Relaxed structures: Si0.09375Ge0.90625/Si0.875Ge0.125 on Si0.25Ge0.75(001)

Each layer is strained to the substrate's lattice, and an alloy is one quasirandom cell.

A superlattice of the two layers (Ge47Si49), relaxed in r2SCAN:
96
Lattice="7.9139 0 0 0 7.9139 0 0 0 32.9958" pbc="T T T"
Si 0.019 0.005 0.704
Ge 3.964 3.981 0.695
Ge 7.907 3.951 0.674
Ge 3.936 7.891 0.722
Ge 5.966 0.024 2.106
Ge 5.941 3.933 2.126
Ge 1.973 3.961 2.096
Si 1.948 7.912 2.079
Ge 1.974 1.948 3.481
Si 5.938 1.974 3.508
Ge 5.945 5.94 3.518
Ge 1.966 5.967 3.49
Ge 3.979 1.971 4.895
Ge 7.89 1.975 4.9
Ge 0.005 5.939 4.938
Ge 3.95 5.944 4.919
Ge 3.96 0.006 6.343
Ge 7.91 0.008 6.347
Ge 0.001 3.949 6.341
Ge 3.956 3.952 6.337
Ge 1.979 0.006 7.764
Ge 5.935 0.001 7.769
Ge 1.975 3.951 7.77
Ge 5.939 3.956 7.776
Ge 1.975 1.974 9.196
Ge 5.94 1.97 9.202
Ge 1.975 5.939 9.194
Ge 5.941 5.944 9.2
Ge 0.005 1.947 10.636
Ge 3.953 1.972 10.614
Ge 3.958 5.94 10.62
Ge 0.001 5.966 10.641
Ge 3.962 3.952 12.031
Ge 7.909 3.953 12.032
Si 0.022 0.004 12.051
Ge 3.933 0.004 12.054
Si 1.951 0.001 13.418
Ge 5.963 0.028 13.439
Ge 1.978 3.956 13.443
Ge 5.936 3.929 13.468
Ge 1.972 1.945 14.83
Ge 5.938 5.943 14.849
Ge 1.974 5.969 14.827
Si 5.94 1.97 14.851
Ge 3.981 1.965 16.243
Ge 7.888 1.972 16.255
Ge 0.002 5.942 16.268
Ge 3.953 5.949 16.268
Si 3.962 0.006 17.645
Si 3.958 3.952 17.618
Si 7.912 3.958 17.624
Si 7.908 7.912 17.64
Si 1.977 3.956 18.937
Si 1.975 0.001 18.955
Si 5.936 3.96 18.952
Si 5.938 7.91 18.97
Si 1.954 1.986 20.261
Si 5.959 1.982 20.279
Si 1.981 5.928 20.279
Si 5.933 5.932 20.298
Si 0.01 1.984 21.616
Ge 3.946 1.984 21.62
Si 0.006 5.929 21.614
Si 3.95 5.929 21.627
Si 0.031 7.911 22.93
Si 0.006 3.959 22.954
Si 3.951 3.977 22.984
Si 3.927 7.893 22.961
Ge 5.943 0.019 24.281
Si 5.943 3.94 24.283
Si 1.971 3.964 24.305
Si 1.972 7.907 24.305
Si 1.954 1.981 25.621
Si 5.96 2.006 25.641
Si 1.975 5.933 25.649
Ge 5.939 5.908 25.671
Si 0.005 1.985 26.981
Ge 3.952 1.987 26.988
Si 0.03 5.93 27.004
Si 3.928 5.929 27.011
Si 0.009 3.959 28.325
Si 0.006 7.913 28.308
Si 3.952 7.893 28.339
Si 3.948 3.98 28.364
Si 5.945 7.906 29.64
Si 1.964 3.962 29.677
Si 5.95 3.966 29.665
Si 1.97 7.91 29.654
Si 1.948 1.971 30.972
Si 5.966 1.966 30.965
Si 1.968 5.943 31.005
Si 5.947 5.948 30.997
Si 0.001 1.945 32.324
Ge 3.956 1.97 32.301
Si 3.961 5.944 32.311
Si 7.911 5.968 32.343
